Relaxed structures: Im-3m Cs(110) on Fd-3m HfW2(110)

3 cells of Cs(110) on 2 of HfW2(110), with [1-1-1] along [1-10]; the film is strained by +0.2% and +0.2% in the plane and −0.1% along its normal. The learned potential PET-MAD placed the film on the substrate, for up to three pairs of terminations. DFT then relaxed up to 6 Å on each side of the interface, with the rest of the substrate held and the rest of the film rigid, and the same atoms of each slab alone.

The interface (Cs9Hf20W40), relaxed in r2SCAN+rVV10:
69
Lattice="5.3444 0 0 0 15.1163 0 0 0 38.4" pbc="T T F"
W 2.672 2.887 7.233
W 2.672 10.445 7.233
W 1.323 0.93 8.306
W 4.029 0.934 8.31
W 1.323 8.488 8.306
W 4.029 8.492 8.31
Hf 0.001 3.698 8.411
Hf 2.674 5.603 8.419
Hf 0.001 11.256 8.411
Hf 2.674 13.161 8.419
W 0.004 6.622 9.523
W 0.004 14.18 9.523
W 2.673 2.845 9.696
W 2.673 10.403 9.696
Hf 2.672 0.001 10.94
Hf 2.672 7.56 10.94
Hf 0.001 1.856 10.964
W 1.324 4.751 10.983
W 4.021 4.752 10.984
Hf 0.001 9.414 10.964
W 1.324 12.309 10.983
W 4.021 12.31 10.984
W 2.673 2.84 12.33
W 0 6.621 12.319
W 2.673 10.398 12.33
W 0 14.179 12.319
W 1.336 0.945 13.65
W 4.008 0.945 13.65
Hf 0 3.779 13.65
Hf 2.672 5.669 13.65
W 1.336 8.503 13.65
W 4.008 8.503 13.65
Hf 0 11.337 13.65
Hf 2.672 13.227 13.65
W 2.672 2.829 14.976
W 0 6.614 14.989
W 2.672 10.388 14.966
W 0 14.18 14.991
Hf 5.343 1.868 16.33
W 1.333 4.729 16.326
W 4.01 4.729 16.326
Hf 2.672 7.544 16.339
Hf 0 9.424 16.318
W 1.332 12.292 16.312
W 4.011 12.291 16.312
Hf 2.672 15.106 16.345
W 2.671 2.811 17.639
W 2.671 10.379 17.623
W 0 6.64 17.767
W 5.343 14.2 17.773
Hf 5.343 3.7 18.895
Hf 2.672 5.638 18.924
Hf 5.343 11.242 18.862
Hf 2.669 13.176 18.892
W 1.332 0.907 19.029
W 4.016 0.904 19.032
W 1.334 8.478 18.997
W 4.009 8.478 18.996
W 2.682 2.888 20.104
W 2.67 10.435 20.103
Cs 5.336 13.351 22.028
Cs 0.011 6.915 22.104
Cs 0.03 2.495 22.72
Cs 3.77 5.027 26.694
Cs 0.207 10.065 26.694
Cs 1.989 15.104 26.694
Cs 0.208 2.506 31.038
Cs 1.99 7.545 31.038
Cs 3.772 12.583 31.038

The strained slab of Im-3m Cs(110) alone (Cs9), relaxed in r2SCAN+rVV10:
9
Lattice="5.3444 0 0 0 15.1163 0 0 0 22.4" pbc="T T F"
Cs 0.287 2.437 6.848
Cs 3.803 12.525 6.836
Cs 2.011 7.479 6.853
Cs 3.79 4.956 11.22
Cs 0.227 9.995 11.22
Cs 2.009 15.033 11.22
Cs 0.228 2.435 15.564
Cs 2.01 7.474 15.564
Cs 3.791 12.513 15.564

The interface (Cs9Hf20W40), relaxed in r2SCAN+rVV10:
69
Lattice="5.3444 0 0 0 15.1163 0 0 0 38.4" pbc="T T F"
W 2.681 2.999 7.348
W 0.002 6.454 7.344
W 2.681 10.557 7.348
W 0.002 14.012 7.344
W 1.341 0.943 8.402
W 4.011 0.941 8.405
W 1.341 8.502 8.402
W 4.011 8.499 8.405
Hf 2.675 5.682 8.548
Hf 2.675 13.24 8.548
Hf 0.003 3.764 8.551
Hf 0.003 11.322 8.551
W 2.675 2.846 9.812
W 0.002 6.604 9.812
W 2.675 10.404 9.812
W 0.002 14.162 9.812
Hf 2.672 0.003 11.126
Hf 0 1.887 11.126
Hf 2.672 7.561 11.126
Hf 0 9.445 11.126
W 1.336 4.724 11.188
W 4.009 4.724 11.188
W 1.336 12.282 11.188
W 4.009 12.282 11.188
W 2.672 2.834 12.504
W 0 6.613 12.504
W 2.672 10.392 12.504
W 0 14.171 12.504
W 1.336 0.945 13.84
W 4.008 0.945 13.84
Hf 0 3.779 13.84
Hf 2.672 5.669 13.84
W 1.336 8.503 13.84
W 4.008 8.503 13.84
Hf 0 11.337 13.84
Hf 2.672 13.227 13.84
W 2.671 2.837 15.171
W 5.342 6.615 15.176
W 2.67 10.389 15.172
W 5.344 14.17 15.161
Hf 2.671 0.021 16.496
Hf 5.343 1.872 16.503
W 1.332 4.725 16.527
W 4.006 4.725 16.528
Hf 2.668 7.574 16.513
Hf 5.341 9.432 16.508
W 1.335 12.279 16.517
W 4.003 12.28 16.515
W 2.67 2.808 17.891
W 5.336 6.641 17.907
W 2.664 10.369 17.906
W 5.342 14.193 17.863
Hf 5.342 3.676 19.021
Hf 2.66 5.747 19.021
Hf 5.334 11.26 19.002
Hf 2.67 13.314 19
W 1.335 0.927 19.092
W 4.006 0.924 19.092
W 1.323 8.506 19.139
W 3.998 8.514 19.135
Cs 2.59 10.672 22.244
Cs 5.231 6.606 22.279
Cs 2.677 1.964 22.404
Cs 0.402 3.54 26.83
Cs 2.183 8.579 26.83
Cs 3.965 13.618 26.83
Cs 2.185 1.019 31.174
Cs 3.966 6.058 31.174
Cs 0.403 11.097 31.174

The interface (Cs9Hf20W40), relaxed in r2SCAN+rVV10:
69
Lattice="5.3444 0 0 0 15.1163 0 0 0 38.4" pbc="T T F"
W 1.34 4.725 7.649
W 1.34 12.283 7.649
Hf 0.001 1.947 7.728
W 4.012 4.725 7.651
Hf 2.67 7.497 7.728
Hf 0.001 9.505 7.728
W 4.012 12.284 7.651
Hf 2.67 15.055 7.728
W 2.676 2.828 8.807
W 0.001 6.617 8.806
W 2.676 10.386 8.807
W 0.001 14.175 8.806
W 1.336 0.944 10.2
W 4.008 0.945 10.2
Hf 0.002 3.809 10.205
Hf 2.672 5.635 10.204
W 1.336 8.502 10.2
W 4.008 8.503 10.2
Hf 0.002 11.367 10.205
Hf 2.672 13.193 10.204
W 2.673 2.828 11.567
W 0 6.619 11.566
W 2.673 10.386 11.567
W 0 14.177 11.566
Hf 2.672 0 12.886
Hf 0 1.889 12.886
W 1.336 4.724 12.886
W 4.008 4.724 12.886
Hf 2.672 7.558 12.886
Hf 0 9.448 12.886
W 1.336 12.282 12.886
W 4.008 12.282 12.886
W 2.672 2.834 14.222
W 0 6.613 14.222
W 2.672 10.392 14.222
W 0 14.171 14.222
W 1.337 0.944 15.534
W 4.008 0.944 15.535
W 1.335 8.505 15.539
W 4.009 8.505 15.538
Hf 0 3.792 15.577
Hf 2.672 5.658 15.575
Hf 0 11.346 15.578
Hf 2.672 13.216 15.577
W 2.671 2.838 16.923
W 5.343 6.61 16.921
W 2.673 10.397 16.921
W 0.001 14.168 16.921
Hf 5.343 1.896 18.165
Hf 2.671 7.56 18.158
Hf -0.001 9.462 18.203
Hf 2.675 15.103 18.189
W 1.337 4.722 18.332
W 4.004 4.724 18.328
W 1.334 12.283 18.319
W 4.014 12.283 18.313
W 2.653 2.643 19.378
W 5.333 6.764 19.381
W 2.676 10.225 19.38
W 0.022 14.373 19.378
Cs 5.305 2.892 21.96
Cs 2.654 6.977 21.956
Cs 2.74 13.136 21.986
Cs 2.398 4.787 26.338
Cs 4.179 9.826 26.338
Cs 0.617 14.865 26.338
Cs 4.181 2.267 30.682
Cs 0.618 7.305 30.682
Cs 2.399 12.344 30.682
